Relaxed surfaces of GaHf3N2 (P63/mmc)

Miller indices refer to the conventional cell with roughly a = 3.2 Å, c = 19.3 Å. A slab's termination, or an adsorbate's site, needn't be the most stable one. Unless it was free, the lattice is the bulk crystal's, which may come from another functional.

A (10-10) slab with Ga3Hf beyond the crystal's formula (Ga20Hf52N34), relaxed in r2SCAN:
106
Lattice="6.3627 0 0 0 19.2799 0 0 0 27.8573" pbc="T T F"
N 0.06 8.55 7.674
Hf 1.649 0.008 8.531
Hf 4.834 0.008 8.531
Hf 1.618 9.604 8.474
Hf 4.865 9.604 8.474
Ga 1.678 4.792 8.759
Ga 4.805 4.792 8.759
Ga 0.06 14.449 8.898
Ga 3.241 14.462 8.89
Hf 0.06 7.056 9.103
Hf 0.06 2.539 9.281
Hf 3.241 2.53 9.291
Hf 3.241 7.054 9.349
N 3.241 10.96 9.338
N 0.06 17.99 9.337
N 3.241 17.994 9.336
N 0.06 10.913 9.358
N 1.629 8.37 10.204
N 4.854 8.37 10.204
Hf 1.655 12.286 10.152
Hf 4.827 12.286 10.152
Hf 1.654 16.628 10.169
Hf 4.829 16.628 10.169
N 1.65 1.259 10.257
N 4.833 1.259 10.257
Ga 0.06 4.817 11.191
Ga 3.241 4.805 11.195
Hf 0.06 9.644 11.19
Hf 3.241 9.654 11.18
Hf 0.06 19.262 11.195
Hf 3.241 19.259 11.2
Ga 3.241 14.446 11.412
Ga 0.06 14.459 11.417
Hf 1.651 7.032 12.036
Hf 4.832 7.032 12.036
Hf 1.649 2.611 12.058
Hf 4.834 2.611 12.058
N 1.653 10.971 12.063
N 4.83 10.971 12.063
N 1.65 17.95 12.084
N 4.833 17.95 12.084
N 0.06 1.29 13.023
N 3.241 1.292 13.02
N 0.06 8.335 13.011
N 3.241 8.344 13.02
Hf 0.06 12.237 13.041
Hf 3.241 12.228 13.036
Hf 0.06 16.676 13.037
Hf 3.241 16.668 13.038
Hf 1.651 0 13.929
Hf 4.832 0 13.929
Ga 1.65 4.828 13.853
Ga 4.832 4.828 13.853
Hf 1.651 9.64 13.929
Hf 4.832 9.64 13.929
Ga 1.651 14.452 14.004
Ga 4.832 14.452 14.004
Hf 0.06 2.611 14.819
Hf 3.241 2.603 14.82
Hf 3.241 7.043 14.816
Hf 0.06 7.052 14.822
N 0.06 10.935 14.837
N 3.241 10.945 14.847
N 0.06 17.988 14.837
N 3.241 17.99 14.834
N 1.651 1.33 15.773
N 4.831 1.33 15.773
N 1.649 8.309 15.794
N 4.834 8.309 15.794
Hf 1.651 12.248 15.822
Hf 4.832 12.248 15.822
Hf 1.653 16.669 15.8
Hf 4.83 16.669 15.8
Ga 0.06 4.834 16.446
Ga 3.241 4.821 16.44
Hf 0.06 0.021 16.657
Hf 3.241 0.018 16.662
Hf 0.06 9.626 16.677
Hf 3.241 9.635 16.667
Ga 0.06 14.475 16.662
Ga 3.241 14.463 16.666
N 1.651 18.021 17.6
N 4.831 18.021 17.6
Hf 1.648 2.652 17.689
Hf 4.835 2.652 17.689
Hf 1.646 6.994 17.705
Hf 4.837 6.994 17.705
N 1.672 10.909 17.654
N 4.81 10.909 17.654
N 0.06 1.286 18.521
N 3.241 1.29 18.52
N 0.06 8.32 18.519
N 3.241 8.367 18.499
Hf 0.06 12.226 18.509
Hf 0.06 16.75 18.566
Hf 3.241 16.741 18.576
Hf 3.241 12.224 18.755
Ga 0.06 4.818 18.967
Ga 3.241 4.831 18.959
Ga 1.623 14.487 19.099
Ga 4.859 14.487 19.099
Hf 1.652 19.272 19.326
Hf 4.831 19.272 19.326
Hf 1.684 9.676 19.384
Hf 4.799 9.676 19.384
N 3.241 10.73 20.184

A (10-10) slab with Ga4Hf4 beyond the crystal's formula (Ga20Hf52N32), relaxed in r2SCAN:
104
Lattice="6.3627 0 0 0 19.2799 0 0 0 26.0206" pbc="T T F"
Hf 0.061 0.024 7.605
Hf 3.243 0.024 7.605
Hf 0.061 9.616 7.605
Hf 3.243 9.616 7.605
Ga 0.061 4.82 7.855
Ga 3.243 4.82 7.855
Ga 1.652 14.46 7.963
Ga 4.833 14.46 7.963
Hf 1.652 2.539 8.367
Hf 4.833 2.539 8.367
Hf 1.652 7.101 8.367
Hf 4.833 7.101 8.367
N 1.652 10.915 8.412
N 4.833 10.915 8.412
N 1.652 18.005 8.412
N 4.833 18.005 8.412
Hf 0.061 12.277 9.231
Hf 3.243 12.277 9.231
Hf 0.061 16.643 9.231
Hf 3.243 16.643 9.231
N 0.061 1.269 9.336
N 3.243 1.269 9.336
N 0.061 8.371 9.336
N 3.243 8.371 9.336
Ga 1.652 4.82 10.276
Ga 4.833 4.82 10.276
Hf 1.652 9.65 10.277
Hf 4.833 9.65 10.277
Hf 1.652 19.27 10.277
Hf 4.833 19.27 10.277
Ga 1.652 14.46 10.481
Ga 4.833 14.46 10.481
Hf 0.061 2.612 11.14
Hf 3.243 2.612 11.14
Hf 0.061 7.028 11.14
Hf 3.243 7.028 11.14
N 0.061 10.967 11.158
N 3.243 10.967 11.158
N 0.061 17.953 11.158
N 3.243 17.953 11.158
N 1.652 1.297 12.109
N 4.833 1.297 12.109
N 1.652 8.343 12.109
N 4.833 8.343 12.109
Hf 1.652 12.244 12.108
Hf 4.833 12.244 12.108
Hf 1.652 16.676 12.108
Hf 4.833 16.676 12.108
Ga 0.061 4.82 12.945
Ga 3.243 4.82 12.945
Hf 0.061 0 13.01
Hf 3.243 0 13.01
Hf 0.061 9.64 13.01
Hf 3.243 9.64 13.01
Ga 0.061 14.46 13.075
Ga 3.243 14.46 13.075
Hf 1.652 2.604 13.912
Hf 4.833 2.604 13.912
Hf 1.652 7.036 13.912
Hf 4.833 7.036 13.912
N 1.652 10.937 13.911
N 4.833 10.937 13.911
N 1.652 17.983 13.911
N 4.833 17.983 13.911
N 0.061 1.327 14.862
N 3.243 1.327 14.862
N 0.061 8.313 14.862
N 3.243 8.313 14.862
Hf 0.061 12.252 14.88
Hf 3.243 12.252 14.88
Hf 0.061 16.668 14.88
Hf 3.243 16.668 14.88
Ga 1.652 4.82 15.54
Ga 4.833 4.82 15.54
Hf 1.652 0.01 15.744
Hf 4.833 0.01 15.744
Hf 1.652 9.63 15.744
Hf 4.833 9.63 15.744
Ga 1.652 14.46 15.745
Ga 4.833 14.46 15.745
N 0.061 10.909 16.684
N 3.243 10.909 16.684
N 0.061 18.011 16.684
N 3.243 18.011 16.684
Hf 0.061 2.637 16.789
Hf 3.243 2.637 16.789
Hf 0.061 7.003 16.789
Hf 3.243 7.003 16.789
N 1.652 1.275 17.608
N 4.833 1.275 17.608
N 1.652 8.365 17.608
N 4.833 8.365 17.608
Hf 1.652 12.179 17.654
Hf 4.833 12.179 17.654
Hf 1.652 16.741 17.654
Hf 4.833 16.741 17.654
Ga 1.652 4.82 18.057
Ga 4.833 4.82 18.057
Ga 0.061 14.46 18.166
Ga 3.243 14.46 18.166
Hf 0.061 9.664 18.415
Hf 3.243 9.664 18.415
Hf 0.061 19.256 18.415
Hf 3.243 19.256 18.415
